Relaxed structures: P-43m Cu3NbSe4(110) on F-43m GaAs(110)

1 cell of Cu3NbSe4(110) on 2 of GaAs(110), with [001] along [001]; the film is strained by +0.5% and +0.5% in the plane and −0.2% along its normal. The learned potential PET-MAD placed the film on the substrate, for up to three pairs of terminations. DFT then relaxed up to 6 Å on each side of the interface, with the rest of the substrate held and the rest of the film rigid, and the same atoms of each slab alone.

The interface (24 As, 18 Cu, 24 Ga, 6 Nb and 24 Se atoms), relaxed in r2SCAN+rVV10:
96
Lattice="0 5.6497 0 -7.9899 0 0 0 0 61.44" pbc="T T F"
As -4.003 1.229 6.683
As -0.008 1.229 6.683
Ga -6 2.421 7.352
Ga -2.005 2.421 7.352
Ga -3.996 0.015 8.836
Ga -0.001 0.015 8.836
As -5.995 4.246 8.936
As -2 4.246 8.936
As -3.996 1.387 10.902
As -0.001 1.387 10.902
Ga -5.992 2.811 10.934
Ga -1.998 2.811 10.934
Ga -3.995 0 12.915
Ga 0 0 12.915
As -5.992 4.237 12.915
As -1.998 4.237 12.915
As -3.995 1.412 14.913
As 0 1.412 14.913
Ga -5.992 2.825 14.913
Ga -1.998 2.825 14.913
Ga -3.995 0 16.91
Ga 0 0 16.91
As -5.992 4.237 16.91
As -1.998 4.237 16.91
As -3.995 1.412 18.908
As 0 1.412 18.908
Ga -5.992 2.825 18.908
Ga -1.998 2.825 18.908
Ga -3.995 0 20.905
Ga 0 0 20.905
As -5.992 4.237 20.905
As -1.998 4.237 20.905
As -3.995 1.412 22.903
As 0 1.412 22.903
Ga -5.992 2.825 22.903
Ga -1.998 2.825 22.903
As -5.987 4.223 24.913
As -2 4.224 24.913
Ga -7.984 5.634 24.881
Ga -3.998 5.647 24.896
As -7.972 1.439 26.87
As -4.015 1.413 26.904
Ga -2.012 2.811 26.932
Ga -5.98 2.881 26.98
Ga -7.882 5.308 28.484
Ga -4.066 5.423 28.703
As -1.966 4.17 28.965
As -5.996 4.017 29.164
Se -3.978 1.183 30.913
Cu -2.403 2.952 30.869
Nb -4.159 2.597 32.916
Se -6.102 4.018 32.927
Se -2.147 4.033 32.966
Cu -4.126 5.422 32.956
Se -4.163 1.196 34.929
Se -0.153 1.21 34.889
Cu -6.139 2.635 34.905
Cu -2.176 2.59 34.923
Nb -0.156 2.627 36.884
Se -6.151 4.041 36.884
Se -2.153 4.05 36.885
Cu -0.157 5.456 36.886
Se -4.143 1.216 38.852
Se -0.151 1.215 38.885
Cu -6.145 2.624 38.869
Cu -2.148 2.624 38.867
Nb -4.151 2.627 40.852
Se -6.148 4.05 40.853
Se -2.156 4.041 40.852
Cu -4.152 5.456 40.854
Se -0.148 1.216 42.82
Cu -6.143 2.624 42.835
Cu -2.15 2.624 42.837
Se -4.146 1.215 42.853
Nb -0.156 2.627 44.82
Se -6.151 4.041 44.82
Se -2.153 4.05 44.821
Cu -0.157 5.456 44.822
Se -4.143 1.216 46.788
Se -0.151 1.215 46.821
Cu -6.145 2.624 46.805
Cu -2.148 2.624 46.803
Nb -4.151 2.627 48.788
Se -6.148 4.05 48.789
Se -2.156 4.041 48.788
Cu -4.152 5.456 48.79
Cu -6.175 2.584 50.734
Se -4.154 1.212 50.784
Se -0.197 1.233 50.774
Cu -2.171 2.669 50.797
Se -6.095 4.056 52.659
Cu -0.125 5.451 52.739
Nb -0.17 2.63 52.785
Se -2.111 4.053 52.78
Cu -6.045 2.383 54.27
Se -7.928 1.144 54.753

The strained slab of P-43m Cu3NbSe4(110) alone (18 Cu, 6 Nb and 24 Se atoms), relaxed in r2SCAN+rVV10:
48
Lattice="0 5.6497 0 -7.9899 0 0 0 0 38.4" pbc="T T F"
Se -3.949 1.15 7.288
Cu -2.085 2.441 7.715
Nb -4.157 2.623 9.263
Se -6.099 4.054 9.254
Cu -4.104 5.448 9.304
Se -2.09 4.055 9.379
Cu -6.151 2.67 11.239
Se -4.182 1.22 11.281
Se -0.151 1.217 11.254
Cu -2.184 2.587 11.298
Nb -0.149 2.633 13.248
Se -6.144 4.047 13.248
Se -2.147 4.056 13.25
Cu -0.151 5.462 13.251
Se -4.137 1.222 15.216
Se -0.145 1.221 15.25
Cu -6.139 2.63 15.234
Cu -2.142 2.63 15.232
Nb -4.144 2.633 17.216
Se -2.149 4.047 17.216
Se -6.141 4.056 17.218
Cu -4.145 5.462 17.219
Se -4.14 1.221 19.218
Se -0.142 1.222 19.184
Cu -6.136 2.63 19.2
Cu -2.144 2.63 19.202
Nb -0.149 2.633 21.184
Se -6.144 4.047 21.184
Se -2.147 4.056 21.186
Cu -0.151 5.462 21.187
Se -4.137 1.222 23.152
Se -0.145 1.221 23.186
Cu -6.139 2.63 23.17
Cu -2.142 2.63 23.168
Nb -4.144 2.633 25.152
Se -2.149 4.047 25.152
Se -6.141 4.056 25.154
Cu -4.145 5.462 25.155
Se -4.147 1.218 27.148
Se -0.191 1.239 27.139
Cu -6.169 2.59 27.099
Cu -2.164 2.675 27.162
Se -6.089 4.062 29.023
Nb -0.164 2.636 29.15
Se -2.104 4.059 29.145
Cu -0.119 5.457 29.104
Cu -6.038 2.389 30.634
Se -7.922 1.15 31.117
